Relaxed structures: Fm-3m Cu(110) on F-43m BP(110)

3 cells of Cu(110) on 2 of BP(110), with [1-1-2] along [001]; the film is strained by +3.5% and +3.5% in the plane and −2.0% along its normal. The learned potential PET-MAD placed the film on the substrate, for up to three pairs of terminations. DFT then relaxed up to 6 Å on each side of the interface, with the rest of the substrate held and the rest of the film rigid, and the same atoms of each slab alone.

The strained slab of Fm-3m Cu(110) alone (Cu30), relaxed in r2SCAN+rVV10:
30
Lattice="0 4.527 0 -6.4021 0 0 0 0 24" pbc="T T F"
Cu -5.186 0.48 6.6
Cu -0.918 1.989 6.6
Cu -3.052 3.498 6.6
Cu -3.05 1.235 7.668
Cu -5.184 2.744 7.668
Cu -0.916 4.253 7.668
Cu -5.184 0.481 8.969
Cu -0.915 1.99 8.969
Cu -3.05 3.499 8.969
Cu -3.05 1.237 10.162
Cu -5.185 2.746 10.162
Cu -0.916 4.255 10.162
Cu -5.186 0.484 11.389
Cu -0.918 1.993 11.389
Cu -3.052 3.502 11.389
Cu -3.053 1.239 12.61
Cu -5.187 2.748 12.61
Cu -0.919 4.257 12.61
Cu -5.185 0.483 13.829
Cu -0.917 1.992 13.829
Cu -3.051 3.501 13.829
Cu -3.049 1.236 15.029
Cu -5.183 2.745 15.029
Cu -0.915 4.254 15.029
Cu -5.185 0.478 16.33
Cu -0.917 1.987 16.33
Cu -3.051 3.496 16.33
Cu -3.053 1.232 17.4
Cu -5.187 2.741 17.4
Cu -0.919 4.25 17.4
